Relaxed structures: GaN/In0.25Al0.125Ga0.625N on GaN(0001)

Each layer is strained to the substrate's lattice, and an alloy is one quasirandom cell.

A superlattice of the two layers (Al4Ga38In6N48), relaxed in r2SCAN:
96
Lattice="6.364 0 0 -3.182 5.5114 0 0 0 31.6618" pbc="T T T"
N -0.007 1.849 0.593
N 3.168 1.831 0.634
N 1.563 4.593 0.579
N -1.598 4.595 0.818
Ga 1.574 0.945 1.321
Ga 4.767 0.917 1.265
Ga 0.011 3.665 1.327
Ga 3.142 3.668 1.302
N 4.768 0.918 3.23
N 1.579 0.933 3.267
N 0.004 3.668 3.27
N 3.16 3.671 3.255
Ga -0.013 1.835 3.912
Ga 3.178 1.837 3.9
Ga -1.602 4.593 3.879
Ga 1.585 4.599 3.909
N 3.181 1.837 5.85
N -1.596 4.593 5.838
N -0.008 1.836 5.859
N 1.587 4.597 5.856
Ga 1.589 0.916 6.491
Ga 4.767 0.919 6.505
Ga -0.007 3.678 6.493
Ga 3.18 3.675 6.493
N 1.594 0.917 8.443
N 0 3.676 8.445
N 3.183 3.674 8.444
N 4.771 0.918 8.453
Ga 0.003 1.837 9.083
Ga 3.181 1.839 9.096
Ga -1.592 4.593 9.092
Ga 1.593 4.59 9.092
N 0.007 1.836 11.029
N 3.185 1.839 11.048
N -1.589 4.592 11.043
N 1.598 4.589 11.044
Ga 1.591 0.918 11.686
Ga 4.784 0.92 11.675
Ga 0.004 3.669 11.679
Ga 3.188 3.675 11.703
N 1.589 0.918 13.637
N 4.792 0.921 13.619
N 0.006 3.664 13.624
N 3.192 3.676 13.665
Ga 0.003 1.837 14.301
Ga 3.196 1.816 14.264
Ga -1.563 4.597 14.291
Ga 1.581 4.604 14.27
N 3.203 1.721 16.19
N -1.454 4.62 16.242
N 1.474 4.631 16.202
N -0.001 1.872 16.271
Ga 1.607 0.928 16.884
Ga 4.775 0.904 16.924
Al 0.028 3.676 16.885
In 3.176 3.666 16.928
N 1.606 1.028 18.828
N 0.145 3.646 18.78
N 4.778 0.874 18.922
N 3.07 3.641 19.03
Ga 0.017 1.855 19.527
Ga 3.182 1.828 19.599
In -1.542 4.597 19.6
Al 1.58 4.579 19.566
N 0.001 1.85 21.513
N 1.57 4.581 21.474
N 3.171 1.835 21.569
N -1.592 4.583 21.701
Ga 1.575 0.923 22.224
Ga 4.777 0.897 22.153
Ga 0.016 3.675 22.241
Ga 3.151 3.686 22.231
N 1.571 0.83 24.136
N 4.79 0.808 24.073
N 0.009 3.76 24.184
N 3.171 3.779 24.207
In 3.197 1.818 24.93
Ga -1.577 4.604 24.874
Ga 1.575 4.611 24.885
In -0.019 1.832 24.994
N -1.46 4.628 26.885
N 1.466 4.641 26.863
N 3.199 1.73 27.04
N -0.011 1.874 27.129
Al 0.019 3.704 27.611
Ga 1.601 0.909 27.658
Ga 4.767 0.888 27.707
In 3.172 3.71 27.66
N 0.137 3.67 29.522
N 1.595 1.014 29.595
N 4.775 0.868 29.688
N 3.061 3.65 29.773
Ga 3.175 1.827 30.331
Ga 0.01 1.862 30.265
Al 1.573 4.586 30.331
In -1.552 4.593 30.379
